Relaxed point defects in Sr3RhC3N3 (P63/m)

Each is one defect in a periodic cell, named by the atoms that it adds and removes. Nearby atoms may have rearranged, and its site needn't be the most stable one. Unless it was free, the lattice is the bulk crystal's, which may come from another functional.

One Sr vacancy (C18N18Rh6Sr17, charge -2), loosely relaxed in r2SCAN:
59
Lattice="8.8756 0 -5.4348 -4.4378 7.6865 -5.4348 4.4378 7.6865 5.4348" pbc="T T T"
C 3.724 4.367 -6.805
Sr 6.378 5.442 -6.844
N 3.366 5.544 -6.83
N 3.078 9.625 -6.781
C 1.895 9.986 -6.801
Sr 5.507 10.389 -6.84
Sr 1.362 7.192 -6.747
N 6.929 7.897 -6.676
N 9.724 2.178 -4.083
Sr 6.936 2.325 -4.065
C 9.527 3.381 -4.08
Sr 3.402 4.881 -4.072
Rh 0.082 5.028 -4.065
Rh 8.868 5.18 -4.067
C -1.803 5.309 -4.069
C 6.995 5.426 -4.092
N 5.806 5.757 -4.097
C 1.189 6.57 -4.076
N 2.036 7.465 -4.084
Sr 7.458 8.226 -4.067
N 5.493 9.849 -4.076
Sr 2.468 9.971 -4.076
C 5.124 11.024 -4.091
Sr 7.812 12.538 -4.091
Rh 4.408 12.78 -4.074
C 5.562 14.282 -4.072
N 6.374 15.208 -4.074
N 2.541 0.195 -1.478
C 3.341 1.109 -1.368
Rh 4.478 2.644 -1.433
C 3.718 4.375 -1.368
Sr 6.356 5.392 -1.361
Sr 1.388 7.197 -1.402
Sr 10.348 7.193 -1.36
N 6.884 7.888 -1.359
C -1.116 8.782 -1.367
C 7.72 8.795 -1.353
N 3.071 9.641 -1.381
C 1.883 9.986 -1.362
C 10.75 10.006 -1.354
C -0.707 12.054 -1.351
N -1.028 13.252 -1.355
Sr 1.077 2.717 -1.326
N 3.363 5.559 -1.338
N 11.93 9.657 -1.349
Rh 0.024 10.315 -1.297
Rh 8.874 10.291 -1.337
Sr 5.46 10.5 -1.343
Sr 1.917 13.123 -1.302
Sr 7.465 8.199 1.346
Sr 2.497 10.069 1.344
Sr 3.374 4.832 1.362
C 6.968 5.385 1.371
N 5.78 5.7 1.368
C 1.185 6.647 1.357
N 2.021 7.551 1.366
N 5.458 9.744 1.368
C 5.161 10.945 1.382
N 1.413 13.103 1.369

One Rh vacancy (C18N18Rh5Sr18, charge +1, atomic moments summing to 0.6 μB), loosely relaxed in r2SCAN:
59
Lattice="8.8756 0 -5.4348 -4.4378 7.6865 -5.4348 4.4378 7.6865 5.4348" pbc="T T T"
Sr 6.345 5.339 -6.886
N 7.506 2.162 -6.805
C 3.731 4.354 -6.793
N 3.44 5.55 -6.779
Sr 1.492 7.207 -6.81
N 7.023 7.779 -6.801
N 3.114 9.921 -6.803
C 1.888 10.041 -6.803
N 7.592 13.103 -6.807
Sr 5.576 10.571 -6.689
Rh 0.002 5.116 -4.15
Sr 7.057 2.32 -4.081
Sr 3.359 4.812 -4.087
C 6.424 4.964 -4.076
C -1.87 5.381 -4.123
N 5.795 5.988 -4.068
C 1.157 6.612 -4.125
C 9.96 7.349 -4.078
N 1.975 7.534 -4.107
Sr 7.364 8.109 -4.082
Sr -1.399 8.188 -4.085
N 5.537 9.897 -4.063
Sr 2.527 10.036 -4.075
Sr 7.797 12.545 -4.075
N 6.438 15.216 -4.068
N 9.685 2.02 -4.046
C 5.162 11.071 -4.025
Rh 4.437 12.819 -4.022
C 5.596 14.317 -4.028
Sr 1.08 2.833 -1.451
Sr 1.435 7.211 -1.453
C 3.242 1.063 -1.36
Rh 4.437 2.53 -1.366
C 3.689 4.268 -1.362
N 3.235 5.415 -1.371
N 7.038 7.722 -1.371
C 7.752 8.726 -1.367
C -1.095 8.752 -1.362
C 1.908 9.958 -1.36
C 10.726 10.043 -1.361
Rh 0.038 10.268 -1.37
Rh 8.847 10.273 -1.365
Sr 5.487 10.484 -1.374
C -0.76 11.988 -1.372
Sr 1.888 13.071 -1.372
N 2.353 0.211 -1.344
Sr 6.356 5.272 -1.258
Sr 10.254 7.236 -1.256
N 3.086 9.602 -1.343
N 5.526 9.878 1.333
Sr 2.48 10.065 1.348
C 5.15 11.052 1.314
N 1.363 13.329 1.33
C 1.36 3.087 1.358
Sr 3.335 4.94 1.354
C 6.998 5.379 1.407
N 5.794 5.637 1.368
N 2.285 7.361 1.373
Sr 7.437 8.17 1.36

One Rh vacancy (C18N18Rh5Sr18, charge +3), relaxed in r2SCAN:
59
Lattice="8.8756 0 -5.4348 -4.4378 7.6865 -5.4348 4.4378 7.6865 5.4348" pbc="T T T"
Sr 6.242 5.413 -6.916
N 3.149 10.014 -6.864
N 7.426 12.971 -6.85
N 7.522 2.088 -6.752
C 3.715 4.325 -6.802
N 3.429 5.521 -6.774
Sr 1.485 7.169 -6.797
N 7.013 7.816 -6.772
Sr 5.608 10.517 -6.649
C 9.599 3.588 -4.166
Sr 6.931 2.243 -4.076
Sr 3.304 4.763 -4.087
C 6.313 4.895 -4.056
Rh -0.025 5.111 -4.085
C -1.894 5.405 -4.106
N -3.091 5.7 -4.109
N 5.904 6.009 -4.094
C 1.151 6.591 -4.109
C 9.914 7.36 -4.072
N 1.988 7.496 -4.111
Sr -1.327 8.181 -4.077
Sr 7.327 8.244 -4.068
N 5.481 9.909 -4.052
Sr 2.558 9.995 -4.088
Sr 7.808 12.551 -4.084
N 6.506 15.144 -4.067
C 5.139 11.094 -4.025
Rh 4.424 12.831 -4.022
C 5.608 14.297 -4.037
Sr 1.094 2.734 -1.512
Sr 1.546 7.228 -1.478
C 3.264 1.025 -1.366
C 6.356 2.371 -1.381
Rh 4.465 2.49 -1.36
C 3.671 4.197 -1.35
N 7.143 7.659 -1.403
C 7.819 8.688 -1.376
C 1.956 9.952 -1.363
C 10.754 10.041 -1.352
Rh 0.08 10.252 -1.361
Rh 8.878 10.26 -1.367
Sr 5.502 10.482 -1.357
C -0.798 11.925 -1.381
Sr 1.918 13.064 -1.356
N 2.34 0.213 -1.34
N 3.196 5.336 -1.341
C -1.046 8.74 -1.347
N 3.12 9.558 -1.334
Sr 6.299 5.287 -1.228
Sr 10.32 7.25 -1.238
N 2.212 7.183 1.35
Sr 7.414 8.16 1.345
N 5.543 9.888 1.312
C 5.134 11.053 1.315
N 1.303 2.566 1.414
Sr 3.461 4.814 1.359
C 6.994 5.382 1.402
N 5.794 5.668 1.371
Sr 2.492 10.068 1.356

One C vacancy (C17N18Rh6Sr18, charge -2), loosely relaxed in r2SCAN:
59
Lattice="8.8756 0 -5.4348 -4.4378 7.6865 -5.4348 4.4378 7.6865 5.4348" pbc="T T T"
N 7.478 2.102 -6.806
C 3.749 4.363 -6.799
N 3.44 5.556 -6.805
Sr 1.47 7.18 -6.782
N 6.859 7.857 -6.813
C 7.7 8.756 -6.776
N 3.051 9.757 -6.776
C 1.842 9.987 -6.757
Sr 5.479 10.521 -6.835
Sr 6.546 5.266 -6.609
N 9.934 2.247 -4.075
Sr 6.796 2.603 -4.081
C 9.422 3.388 -4.076
Rh 0.057 5.126 -4.084
Sr 3.833 5.086 -4.073
Rh 8.816 5.145 -4.067
N 6.312 5.349 -4.072
C -1.831 5.377 -4.064
N -3.03 5.657 -4.106
C 1.273 6.583 -4.067
C 9.876 6.675 -4.08
N 2.138 7.466 -4.07
Sr 7.148 7.867 -4.066
Sr -1.548 8.2 -4.069
N 5.408 9.823 -4.084
Sr 2.504 10.006 -4.062
C 5.138 11.024 -4.086
Sr 7.85 12.548 -4.072
Rh 4.459 12.805 -4.085
C 5.584 14.349 -4.074
Sr 6.536 5.271 -1.547
N 2.389 0.153 -1.366
C 3.224 1.061 -1.355
N 3.411 5.508 -1.359
Sr 10.301 7.209 -1.388
C 7.66 8.76 -1.377
N 3.072 9.73 -1.355
C 1.867 9.994 -1.36
C 10.703 10.006 -1.388
Rh -0.007 10.257 -1.385
Rh 8.828 10.26 -1.403
C -0.727 12.014 -1.376
Sr 1.956 13.013 -1.356
N -1.085 13.195 -1.358
Rh 4.405 2.538 -1.342
Sr 1.041 2.874 -1.325
C 3.746 4.324 -1.339
Sr 1.459 7.172 -1.338
N 6.848 7.833 -1.324
Sr 5.491 10.575 -1.34
Sr 3.298 4.962 1.349
C 7.007 5.376 1.345
Sr 7.372 8.192 1.346
N 5.811 5.652 1.375
N 1.985 7.46 1.352
N 10.797 7.616 1.361
N 5.398 9.817 1.378
Sr 2.512 9.954 1.352
C 5.146 11.023 1.383

One N vacancy (C18N17Rh6Sr18, charge +1), loosely relaxed in r2SCAN:
59
Lattice="8.8756 0 -5.4348 -4.4378 7.6865 -5.4348 4.4378 7.6865 5.4348" pbc="T T T"
C 3.757 4.34 -6.788
Sr 6.387 5.359 -6.815
N 3.452 5.536 -6.773
Sr 1.498 7.187 -6.795
N 6.834 7.889 -6.809
C 7.711 8.756 -6.793
N 3.094 9.771 -6.808
C 1.888 10.005 -6.788
N 7.701 13.122 -6.824
Sr 5.518 10.532 -6.748
Sr 6.869 2.338 -4.08
C 9.617 3.527 -4.077
Sr 3.531 4.912 -4.077
Rh 0.047 5.121 -4.056
Rh 8.587 5.151 -4.099
C -1.833 5.379 -4.095
C 6.78 5.355 -4.078
N -3.029 5.671 -4.112
C 9.973 6.479 -4.075
C 1.222 6.603 -4.089
N 2.087 7.482 -4.084
Sr -1.439 8.192 -4.082
Sr 7.352 8.186 -4.075
N 5.475 9.873 -4.07
Sr 2.54 9.997 -4.068
C 5.154 11.064 -4.06
Sr 7.846 12.562 -4.076
Rh 4.444 12.815 -4.064
C 5.61 14.305 -4.062
N 6.469 15.189 -4.081
C 3.27 1.073 -1.363
Rh 4.446 2.56 -1.361
Sr 1.069 2.826 -1.407
C 3.73 4.312 -1.36
N 3.368 5.491 -1.356
Sr 1.477 7.195 -1.4
N 6.905 7.841 -1.356
C 7.725 8.759 -1.355
N 11.957 9.714 -1.353
C 1.897 9.968 -1.352
C 10.758 9.993 -1.372
Rh 0.021 10.234 -1.36
Rh 8.883 10.261 -1.367
C -0.743 11.969 -1.369
Sr 1.928 13.049 -1.359
N 2.407 0.195 -1.343
Sr 6.398 5.329 -1.337
Sr 10.301 7.196 -1.315
N 3.087 9.647 -1.344
Sr 5.498 10.514 -1.348
N 1.162 2.383 1.362
Sr 3.427 4.809 1.356
C 7.004 5.376 1.377
N 5.807 5.668 1.382
N 1.875 7.418 1.37
Sr 7.387 8.177 1.364
N 5.45 9.841 1.363
Sr 2.524 9.988 1.353
C 5.161 11.04 1.355

One N vacancy (C18N17Rh6Sr18, charge -1), relaxed in r2SCAN:
59
Lattice="8.8756 0 -5.4348 -4.4378 7.6865 -5.4348 4.4378 7.6865 5.4348" pbc="T T T"
C 3.754 4.344 -6.801
N 3.47 5.546 -6.795
Sr 1.506 7.186 -6.787
N 6.843 7.871 -6.842
C 7.706 8.747 -6.802
N 3.068 9.775 -6.776
C 1.856 9.99 -6.767
Sr 5.5 10.524 -6.811
N 7.753 13.156 -6.79
Sr 6.437 5.327 -6.735
N 9.948 2.272 -4.073
Sr 6.918 2.495 -4.08
C 9.489 3.429 -4.079
Sr 3.791 5.019 -4.075
Rh 0.079 5.123 -4.071
Rh 8.759 5.149 -4.086
C 6.729 5.299 -4.073
C -1.804 5.366 -4.082
N -3.008 5.631 -4.109
C 1.294 6.581 -4.074
C 9.892 6.667 -4.081
N 2.162 7.459 -4.067
Sr 7.312 8.054 -4.075
Sr -1.53 8.193 -4.081
N 5.446 9.85 -4.085
Sr 2.526 9.999 -4.066
C 5.145 11.043 -4.08
Sr 7.854 12.55 -4.077
Rh 4.446 12.809 -4.068
C 5.6 14.323 -4.072
N 2.375 0.162 -1.36
C 3.236 1.045 -1.351
Sr 1.059 2.854 -1.35
Sr 6.419 5.315 -1.418
N 3.404 5.487 -1.368
Sr 1.484 7.175 -1.362
Sr 10.314 7.205 -1.362
C 7.69 8.748 -1.36
N 3.085 9.692 -1.352
N 11.933 9.756 -1.38
C 1.884 9.976 -1.356
C 10.725 9.998 -1.388
Rh 0.009 10.24 -1.371
Rh 8.849 10.255 -1.388
C -0.733 11.984 -1.372
Sr 1.937 13.021 -1.361
Rh 4.413 2.529 -1.322
C 3.733 4.297 -1.343
N 6.863 7.838 -1.305
Sr 5.504 10.539 -1.343
Sr 3.321 4.938 1.355
C 7 5.377 1.361
N 5.801 5.653 1.38
N 2.009 7.429 1.357
N 10.852 7.557 1.354
Sr 7.401 8.188 1.363
N 5.424 9.822 1.379
Sr 2.533 9.953 1.353
C 5.17 11.026 1.373

One interstitial Sr atom (C18N18Rh6Sr19, charge +2), loosely relaxed in r2SCAN:
61
Lattice="8.8756 0 -5.4348 -4.4378 7.6865 -5.4348 4.4378 7.6865 5.4348" pbc="T T T"
N 3.395 5.414 -6.755
Sr 6.324 5.437 -6.812
Sr 1.55 7.171 -6.809
N 6.935 7.917 -6.756
C 7.746 8.843 -6.751
N 2.995 9.727 -6.753
Sr 5.441 10.451 -6.814
C 3.788 4.247 -6.748
C 1.788 9.97 -6.749
N 9.797 2.029 -4.13
C 9.512 3.235 -4.095
Sr 3.339 4.891 -4.076
Rh 8.875 5.017 -4.091
Rh -0.091 5.186 -4.08
C 7.008 5.329 -4.075
C -1.953 5.521 -4.099
N 5.804 5.597 -4.072
N -3.141 5.874 -4.137
C 1.117 6.645 -4.077
N 1.954 7.55 -4.072
Sr 7.413 8.131 -4.07
N 5.571 9.912 -4.074
Sr 2.565 10.034 -4.075
C 5.199 11.088 -4.079
Rh 4.536 12.861 -4.08
C 5.763 14.301 -4.096
N 6.665 15.151 -4.135
Sr 6.691 2.462 -4.028
Sr -1.211 8.351 -4.028
Sr 7.843 12.246 -4.022
Sr 1.036 3.128 -1.413
C 3.681 4.289 -1.362
Sr 6.316 5.342 -1.366
N 3.309 5.464 -1.366
Sr 10.09 7.028 -1.411
Sr 1.468 7.244 -1.366
N 6.925 7.827 -1.366
C 7.763 8.731 -1.361
N 3.077 9.781 -1.366
C 1.873 10.048 -1.364
Rh 8.971 10.19 -1.352
Sr 5.546 10.484 -1.363
Sr 2.19 12.916 -1.412
N 2.216 0.225 -1.304
C 3.118 1.074 -1.344
Rh 4.345 2.515 -1.34
N 12.021 9.502 -1.302
C 10.834 9.854 -1.34
Rh 0.006 10.361 -1.34
C -0.631 12.143 -1.344
N -0.915 13.349 -1.308
Sr 0.003 0.004 -0.001
C 7.093 5.406 1.308
N 5.886 5.649 1.314
C 1.136 6.534 1.312
N 1.947 7.46 1.317
N 5.485 9.963 1.317
C 5.091 11.129 1.309
Sr 3.435 4.927 1.375
Sr 7.332 8.208 1.37
Sr 2.553 9.936 1.378

One interstitial Rh atom (C18N18Rh7Sr18, charge +3), loosely relaxed in r2SCAN:
61
Lattice="8.8756 0 -5.4348 -4.4378 7.6865 -5.4348 4.4378 7.6865 5.4348" pbc="T T T"
C 7.495 8.619 -6.955
N 3.578 5.408 -6.887
Sr 1.823 7.196 -6.91
N 3.079 9.962 -6.866
N 7.507 2.378 -6.842
N 6.568 7.835 -6.818
Sr 5.508 10.699 -6.832
Sr 6.444 5.207 -6.712
C 1.871 10.04 -6.74
C -1.332 8.481 -6.212
Rh -0.064 8.173 -4.683
Sr 3.437 4.891 -4.173
Rh 0.044 5.414 -4.178
C 1.405 6.894 -4.18
N 9.587 2.339 -4.06
Sr 6.887 2.458 -4.125
C 9.501 3.565 -4.086
C 0.814 3.688 -4.076
C -1.829 5.227 -4.131
Rh 8.982 5.356 -4.097
N 2.548 7.385 -4.071
Sr 7.377 8.221 -4.109
Sr 2.652 10.036 -4.075
N 5.626 10.075 -4.103
C 5.197 11.233 -4.091
Sr 7.785 12.274 -4.109
Rh 4.54 12.997 -4.096
C 5.826 14.408 -4.114
N 6.77 15.207 -4.121
N 5.872 5.336 -4.046
C 7.105 5.399 -4.038
Sr -2.881 7.775 -3.971
Rh -0.081 10.048 -1.64
C 3.628 4.033 -1.496
N 3.321 5.22 -1.466
C -0.684 11.847 -1.472
Sr 2.011 13.023 -1.475
Sr 6.292 5.392 -1.364
Sr 1.556 7.148 -1.425
Sr 10.439 7.167 -1.389
C 1.803 10.009 -1.404
C 10.711 10.019 -1.397
Rh 8.833 10.102 -1.362
Sr 5.529 10.567 -1.386
C 8.23 11.882 -1.405
N 2.073 0.287 -1.264
Sr 1.077 2.83 -1.298
N 6.607 7.912 -1.313
C 7.567 8.674 -1.317
N 3.025 10.051 -1.318
N -0.977 13.023 -1.321
Rh 4.427 2.37 -1.105
Sr 3.414 4.737 1.276
C 7.083 5.436 1.304
N 5.851 5.479 1.32
C 1.388 6.762 1.303
N 2.34 7.536 1.275
N 1.394 12.79 1.33
Sr 2.581 10.046 1.359
N 5.587 10.203 1.405
Sr 7.374 8.27 1.489

One interstitial Rh atom (C18N18Rh7Sr18, charge -1), loosely relaxed in r2SCAN:
61
Lattice="8.8756 0 -5.4348 -4.4378 7.6865 -5.4348 4.4378 7.6865 5.4348" pbc="T T T"
Sr 2.007 7.273 -7
N 7.511 2.19 -6.849
N 3.643 5.436 -6.833
C 7.604 8.735 -6.777
N 3.117 9.804 -6.839
Sr 5.466 10.652 -6.794
Sr 6.415 5.265 -6.745
N 6.751 7.841 -6.71
C -1.212 8.515 -6.492
Rh 0.14 8.03 -5.158
C 1.296 6.67 -4.177
C 5.747 14.345 -4.153
N 6.635 15.203 -4.208
N 9.68 2.294 -4.068
Sr 6.913 2.411 -4.111
C 0.784 3.465 -4.12
C 9.516 3.513 -4.095
Sr 3.387 4.835 -4.066
Rh 0.026 5.194 -4.118
Rh 8.91 5.286 -4.074
N 2.306 7.417 -4.085
Sr 7.371 8.22 -4.062
N 5.497 9.942 -4.069
Sr 2.5 10.03 -4.108
C 5.151 11.124 -4.071
Sr 7.843 12.38 -4.105
Rh 4.513 12.901 -4.114
C -1.845 5.267 -4.048
C 7.03 5.425 -4.033
N 5.804 5.555 -4.042
Sr -2.276 7.967 -3.902
Sr 1.457 7.175 -1.462
N 2.095 0.341 -1.382
C 6.331 2.353 -1.409
Sr 1.105 2.778 -1.389
C 3.611 4.201 -1.373
N 3.352 5.42 -1.376
Sr 10.401 7.192 -1.408
N 3.036 9.808 -1.395
C 1.816 10.001 -1.385
C 10.722 9.993 -1.398
Rh 8.84 10.123 -1.369
Sr 5.468 10.504 -1.361
C 8.234 11.901 -1.362
C -0.696 11.994 -1.386
N -1.008 13.183 -1.403
Rh 4.467 2.529 -1.33
Sr 6.248 5.364 -1.332
N 6.668 7.883 -1.317
C 7.607 8.673 -1.301
Rh -0.067 10.21 -1.325
Sr 1.991 13.142 -1.346
Sr 3.405 4.797 1.316
C 1.276 6.726 1.304
N 2.201 7.532 1.3
N 5.507 9.952 1.332
Sr 2.554 10.055 1.311
C 7.063 5.41 1.36
N 5.838 5.546 1.378
N 1.358 13.11 1.38
Sr 7.444 8.276 1.525

One interstitial Rh atom (C18N18Rh7Sr18, charge +2, atomic moments summing to 0.4 μB), relaxed in r2SCAN:
61
Lattice="8.8756 0 -5.4348 -4.4378 7.6865 -5.4348 4.4378 7.6865 5.4348" pbc="T T T"
Sr 1.939 7.213 -6.962
N 3.649 5.421 -6.885
C 7.548 8.684 -6.856
N 3.086 9.921 -6.851
N 7.497 2.345 -6.84
N 6.666 7.835 -6.787
C 1.875 10.045 -6.754
Sr 5.495 10.712 -6.802
Sr 6.448 5.221 -6.727
C -1.348 8.485 -6.335
Rh 0.023 8.048 -4.99
Sr 3.425 4.843 -4.16
Rh 0.053 5.331 -4.164
C 1.403 6.763 -4.227
N 6.683 15.241 -4.156
Sr 6.899 2.46 -4.125
C 0.803 3.6 -4.056
C 9.509 3.562 -4.074
C -1.822 5.233 -4.121
Rh 8.957 5.342 -4.08
N 2.474 7.398 -4.103
Sr 7.371 8.223 -4.076
Sr 2.601 10.029 -4.055
N 5.552 10.009 -4.077
C 5.182 11.185 -4.073
Sr 7.806 12.314 -4.11
Rh 4.534 12.954 -4.091
C 5.78 14.396 -4.131
N 9.627 2.337 -4.043
N 5.847 5.371 -4.048
C 7.08 5.405 -4.036
Sr -2.646 7.856 -3.948
C 3.62 4.086 -1.489
Sr 1.486 7.163 -1.46
N 3.3 5.271 -1.433
Sr 6.283 5.377 -1.352
Sr 10.409 7.185 -1.395
C 1.816 10.012 -1.36
C 10.702 10.016 -1.395
Rh -0.077 10.146 -1.422
Rh 8.823 10.102 -1.353
Sr 5.509 10.557 -1.365
C -0.683 11.945 -1.409
C 8.246 11.887 -1.406
N -0.988 13.127 -1.364
Sr 2.013 13.077 -1.434
N 2.015 0.329 -1.345
Sr 1.069 2.847 -1.32
N 6.622 7.888 -1.298
C 7.57 8.664 -1.301
N 3.042 9.947 -1.344
Rh 4.427 2.411 -1.188
Sr 3.406 4.761 1.301
C 7.08 5.398 1.32
N 5.847 5.455 1.332
C 1.353 6.759 1.295
N 2.297 7.54 1.273
Sr 2.56 10.05 1.348
N 5.591 10.116 1.386
N 1.388 12.899 1.361
Sr 7.394 8.247 1.498

One interstitial Rh atom (C18N18Rh7Sr18, charge -2, atomic moments summing to 0.6 μB), relaxed in r2SCAN:
61
Lattice="8.8756 0 -5.4348 -4.4378 7.6865 -5.4348 4.4378 7.6865 5.4348" pbc="T T T"
N 6.876 7.783 -6.856
C 7.676 8.722 -6.857
N 3.089 9.656 -6.863
N 7.425 2.526 -6.842
C 3.676 4.387 -6.816
N 3.412 5.59 -6.828
Sr 1.419 7.214 -6.751
N -1.505 7.664 -6.839
Sr 5.503 10.528 -6.787
Sr 6.393 5.286 -6.748
Sr 7.171 2.174 -4.15
C 9.681 3.501 -4.057
Sr 3.446 4.84 -4.054
Rh 0.16 5.085 -4.067
C 6.991 5.434 -4.062
N 5.805 5.762 -4.074
C 1.277 6.612 -4.074
N 2.119 7.511 -4.065
Sr -1.747 7.993 -4.146
Sr 7.407 8.213 -4.086
N 5.396 9.721 -4.092
Sr 2.453 10 -4.094
C 5.106 10.917 -4.094
Rh 4.406 12.675 -4.104
Sr 7.841 12.777 -4.104
C -1.724 5.18 -4.011
Rh 8.869 5.21 -4.043
C 5.38 14.29 -4.019
C 3.5 1.071 -1.353
C 6.35 2.343 -1.42
Sr 6.394 5.365 -1.36
Sr 1.447 7.212 -1.365
C 1.818 10.023 -1.36
Rh -0.055 10.233 -1.376
C 10.633 10.2 -1.361
Sr 5.43 10.491 -1.358
C -0.742 12.038 -1.361
N -0.868 13.278 -1.368
Sr 1.073 2.614 -1.331
Rh 4.491 2.684 -1.339
C 3.75 4.434 -1.313
N 3.435 5.625 -1.316
Sr 10.319 7.292 -1.308
N 6.794 7.85 -1.34
C 7.622 8.764 -1.334
N 3.011 9.699 -1.333
Rh 8.743 10.286 -1.334
Sr 1.918 13.031 -1.321
N 1.269 2.361 1.413
Sr 3.377 4.921 1.387
C 6.985 5.327 1.365
N 5.81 5.689 1.371
C 1.151 6.703 1.39
N 1.993 7.6 1.377
Sr 7.45 8.149 1.375
N 5.483 9.782 1.389
Sr 2.501 10.08 1.372
C 5.229 10.989 1.395
N 10.378 7.694 1.479
N 1.487 12.896 1.48
Rh 4.242 7.318 4.915

One interstitial C atom (C19N18Rh6Sr18, charge +2), loosely relaxed in r2SCAN:
61
Lattice="8.8756 0 -5.4348 -4.4378 7.6865 -5.4348 4.4378 7.6865 5.4348" pbc="T T T"
C 3.71 4.359 -6.836
Sr 6.323 5.408 -6.764
N 3.275 5.494 -6.8
Sr 1.361 7.178 -6.802
N -1.877 7.882 -6.787
N 6.943 7.865 -6.787
C 7.755 8.793 -6.758
N 3.122 9.675 -6.794
C 1.951 9.992 -6.759
Sr 5.562 10.569 -6.773
N 7.773 13.201 -6.78
Sr 7.107 2.306 -4.083
C 9.67 3.385 -4.083
C 5.713 4.425 -4.066
Sr 3.241 4.945 -4.084
C 6.994 5.033 -4.073
Rh -0.079 5.119 -4.057
Rh 8.955 5.123 -4.097
C -1.958 5.408 -4.056
N -3.142 5.73 -4.064
N 5.661 5.846 -4.061
C 1.029 6.646 -4.076
N 1.832 7.58 -4.093
Sr 7.195 7.959 -4.107
N 5.533 9.881 -4.071
C 5.151 11.052 -4.071
Sr 7.775 12.558 -4.13
Rh 4.414 12.794 -4.073
C 5.514 14.323 -4.08
Sr -1.409 8.194 -4.026
Sr 2.554 10.01 -4.023
C 3.337 1.132 -1.399
Rh 4.495 2.637 -1.368
Sr 1.08 2.904 -1.386
Sr 6.376 5.384 -1.385
N 3.29 5.523 -1.359
Sr 10.312 7.178 -1.354
N 6.994 7.856 -1.38
C 7.778 8.79 -1.373
N 3.088 9.681 -1.353
N 11.988 9.669 -1.361
C 1.896 9.994 -1.356
C 10.817 9.993 -1.404
Rh 0.029 10.293 -1.363
Rh 8.924 10.3 -1.372
Sr 5.48 10.545 -1.363
C -0.698 12.035 -1.359
C 3.725 4.39 -1.324
Sr 1.369 7.231 -1.349
Sr 1.934 13.062 -1.35
N 1.189 2.224 1.338
C 6.983 5.414 1.35
N 5.811 5.789 1.346
Sr 7.468 8.19 1.332
Sr 2.521 10.027 1.311
N 5.702 9.988 1.347
C 5.178 11.105 1.35
Sr 3.401 4.998 1.415
C 1.145 6.683 1.372
N 2.036 7.531 1.39
N 10.707 7.608 1.354

One interstitial C atom (C19N18Rh6Sr18, charge +4), loosely relaxed in r2SCAN:
61
Lattice="8.8756 0 -5.4348 -4.4378 7.6865 -5.4348 4.4378 7.6865 5.4348" pbc="T T T"
N 2.992 9.831 -6.891
Sr 5.476 10.665 -6.854
C 3.733 4.31 -6.818
Sr 6.378 5.257 -6.79
N 3.341 5.482 -6.812
Sr 1.409 7.104 -6.767
N 7.019 7.858 -6.709
C 1.826 10.01 -6.672
N 7.739 13.065 -6.711
Sr 7.006 2.309 -4.168
Sr 3.36 4.91 -4.166
N 5.636 9.912 -4.171
N 9.77 2.138 -4.084
C 9.567 3.353 -4.09
C 0.801 3.457 -4.053
Rh 8.905 5.128 -4.081
Rh -0.032 5.153 -4.077
C -1.911 5.297 -4.119
C 7.02 5.268 -4.053
C 1.182 6.605 -4.089
N 2.137 7.383 -4.08
Sr -1.757 8.041 -4.087
Sr 2.798 9.825 -4.086
C 0.011 10.258 -4.068
C 5.232 11.08 -4.121
Rh 4.416 12.778 -4.085
N 5.81 5.495 -4.024
Sr 7.359 8.086 -3.999
Sr 7.761 12.635 -4.003
C 5.479 14.335 -4.049
Rh 0.002 10.253 -2.185
N 2.612 0.178 -1.463
N 3.272 5.339 -1.461
C -1.139 8.801 -1.482
C 1.83 9.989 -1.483
C -0.691 11.968 -1.485
Sr 1.33 7.093 -1.418
Sr 10.235 7.216 -1.352
N 6.878 7.853 -1.372
C 7.712 8.765 -1.38
N 11.96 9.71 -1.375
C 10.753 9.977 -1.383
Rh 8.883 10.247 -1.393
Sr 5.572 10.583 -1.352
Sr 2.057 12.985 -1.415
Sr 1.015 2.909 -1.336
Sr 6.444 5.367 -1.335
N 3.001 9.813 -1.274
C 3.335 1.111 -1.24
C 3.735 4.253 -1.24
Rh 4.446 2.564 -0.505
Sr 3.401 5.194 1.347
C 6.99 5.417 1.347
C 1.095 6.68 1.317
N 1.916 7.602 1.26
Sr 7.386 8.158 1.267
N 1.319 13.241 1.261
N 5.84 5.857 1.361
N 10.701 7.597 1.423
Sr 2.638 10.005 1.436
N 5.673 9.992 1.417

One interstitial C atom (C19N18Rh6Sr18, charge -2), relaxed in r2SCAN:
61
Lattice="8.8756 0 -5.4348 -4.4378 7.6865 -5.4348 4.4378 7.6865 5.4348" pbc="T T T"
N 3.031 5.234 -6.843
Sr 1.419 7.151 -6.769
N 7.164 7.745 -6.834
N -1.931 7.818 -6.773
Sr 5.583 10.441 -6.804
Sr 6.459 5.291 -6.671
N 3.131 9.679 -6.742
C 1.928 9.95 -6.742
N 4.927 6.792 -4.557
C 5.812 5.962 -4.209
Sr 3.335 4.895 -4.083
Rh -0.074 5.008 -4.06
C 9.974 6.611 -4.056
Sr 7.381 8.052 -4.078
Sr -1.411 8.158 -4.061
Sr 2.696 9.866 -4.06
N 5.749 10.019 -4.057
C 5.234 11.137 -4.078
Sr 7.813 12.497 -4.063
Rh 4.402 12.835 -4.076
C 5.596 14.311 -4.06
Sr 6.982 2.389 -4.042
C 9.577 3.288 -4.026
Rh 8.964 5.046 -4.019
C 6.771 5.106 -3.993
C -1.944 5.347 -4.025
N -3.111 5.73 -4.036
C 1.003 6.558 -4.046
N 1.729 7.55 -4.048
N 6.476 15.168 -4.03
C 3.77 4.299 -1.357
Sr 6.542 5.252 -1.38
N 3.322 5.445 -1.377
Sr 10.355 7.139 -1.374
C -0.991 8.738 -1.359
C 7.743 8.698 -1.36
N 3.159 9.613 -1.374
C 1.974 9.959 -1.371
C 8.099 11.865 -1.364
C 3.321 1.059 -1.329
Rh 4.489 2.542 -1.321
Sr 1.102 2.808 -1.291
Sr 1.438 7.152 -1.308
N 6.885 7.815 -1.343
N 12.017 9.632 -1.343
C 10.818 9.907 -1.334
Rh 8.938 10.167 -1.344
Rh 0.108 10.279 -1.344
Sr 5.56 10.509 -1.347
C -0.648 12.015 -1.338
Sr 1.967 13.028 -1.334
N -1.03 13.186 -1.326
N 1.142 2.118 1.399
Sr 3.364 4.924 1.367
C 6.957 5.418 1.375
N 5.782 5.773 1.413
N 2.054 7.429 1.355
Sr 7.446 8.175 1.371
N 5.515 9.793 1.383
Sr 2.534 9.883 1.371
C 5.124 10.961 1.384
